Relaxed surfaces of BeTe (P42/mnm)

Miller indices refer to the conventional cell with roughly a = 6.9 Å, c = 4.0 Å. A slab's termination, or an adsorbate's site, needn't be the most stable one. Unless it was free, the lattice is the bulk crystal's, which may come from another functional.

A (100) slab (8 Be and 8 Te atoms), relaxed in r2SCAN+rVV10:
16
Lattice="4.0046 0 0 0 6.8511 0 0 0 25.6452" pbc="T T F"
Te 2.002 4.887 7.105
Be 2.002 2.657 7.745
Te 0 1.409 8.072
Be 0 5.68 8.203
Be 0 1.133 10.574
Te 0 5.535 10.681
Te 2.002 2.11 11.529
Be 2.002 4.589 11.645
Be 2.002 2.262 14
Te 2.002 4.741 14.116
Te 0 1.316 14.964
Be 0 5.719 15.071
Be 0 1.171 17.443
Te 0 5.442 17.573
Be 2.002 4.194 17.901
Te 2.002 1.964 18.54

A (001) slab (12 Be and 12 Te atoms), relaxed in r2SCAN+rVV10:
24
Lattice="6.8511 0 0 0 6.8511 0 0 0 24.2714" pbc="T T F"
Te 1.354 1.354 6.986
Te 5.497 5.497 6.986
Be 5.968 0.883 7.565
Be 0.883 5.968 7.565
Te 4.713 2.138 9.138
Be 2.222 2.222 9.068
Be 4.629 4.629 9.068
Te 2.138 4.713 9.138
Te 1.303 1.303 11.12
Te 5.548 5.548 11.12
Be 5.686 1.165 11.151
Be 1.165 5.686 11.151
Be 2.261 2.261 13.12
Be 4.59 4.59 13.12
Te 4.729 2.122 13.151
Te 2.122 4.729 13.151
Te 1.287 1.287 15.134
Te 5.564 5.564 15.134
Be 5.648 1.203 15.204
Be 1.203 5.648 15.204
Be 2.543 2.543 16.707
Be 4.308 4.308 16.707
Te 4.779 2.072 17.286
Te 2.072 4.779 17.286

A (301) slab (24 Be and 24 Te atoms), relaxed in r2SCAN+rVV10:
48
Lattice="6.8511 0 0 0 13.8299 0 0 0 24.4656" pbc="T T F"
Te 4.823 4.09 7.063
Te 5.453 11.005 7.063
Te 1.335 6.445 7.189
Te 2.09 13.36 7.189
Be 2.574 4.503 7.664
Be 0.852 11.418 7.664
Be 5.938 6.03 7.815
Be 4.338 12.945 7.815
Be 1.143 0.63 9.119
Te 5.496 0.719 9.148
Be 2.283 7.545 9.119
Te 4.781 7.634 9.148
Be 4.529 2.964 9.239
Be 5.748 9.879 9.239
Te 2.046 2.9 9.37
Te 1.379 9.814 9.37
Te 5.485 4.185 11.125
Te 4.792 11.1 11.125
Be 1.108 4.162 11.214
Be 2.317 11.077 11.214
Te 2.052 6.389 11.317
Be 4.521 6.412 11.303
Te 1.373 13.304 11.317
Be 5.756 13.327 11.303
Te 4.799 0.738 13.148
Te 5.478 7.653 13.148
Be 2.331 0.715 13.163
Be 1.095 7.63 13.163
Te 1.366 2.941 13.341
Be 5.743 2.965 13.252
Te 2.059 9.856 13.341
Be 4.534 9.88 13.252
Te 4.805 4.227 15.095
Te 5.472 11.142 15.095
Be 2.322 4.163 15.226
Be 1.103 11.078 15.226
Te 1.355 6.408 15.318
Be 5.708 6.497 15.346
Te 2.07 13.323 15.318
Be 4.568 13.412 15.346
Be 0.913 1.097 16.65
Be 2.513 8.012 16.65
Be 4.277 2.624 16.801
Be 5.999 9.539 16.801
Te 5.516 0.682 17.276
Te 4.761 7.597 17.276
Te 2.028 3.037 17.403
Te 1.398 9.952 17.403

A (210) slab (16 Be and 16 Te atoms), relaxed in r2SCAN+rVV10:
32
Lattice="4.0046 0 0 0 15.3194 0 0 0 28.5433" pbc="T T F"
Te 2.002 11.753 7.64
Be 0 10.457 7.929
Te 0 8.152 8.253
Be 2.002 7.989 9.584
Be 2.002 12.575 9.808
Te 2.002 5.722 10.777
Be 0 4.441 10.944
Te 0 12.953 11.021
Te 0 2.151 11.257
Te 2.002 9.416 11.657
Be 0 10.673 12.176
Be 2.002 1.926 12.612
Be 2.002 7.229 12.77
Be 0 13.783 13.422
Te 2.002 15.054 13.831
Te 0 6.839 14.072
Te 0 11.545 14.471
Te 2.002 3.329 14.712
Be 0 4.6 15.121
Be 2.002 11.154 15.773
Be 2.002 1.138 15.931
Be 0 7.71 16.368
Te 2.002 8.967 16.886
Te 0 0.913 17.286
Te 0 5.43 17.522
Be 0 13.942 17.6
Te 2.002 12.661 17.766
Be 2.002 5.809 18.735
Be 2.002 10.395 18.96
Te 0 10.232 20.29
Be 0 7.927 20.614
Te 2.002 6.631 20.904
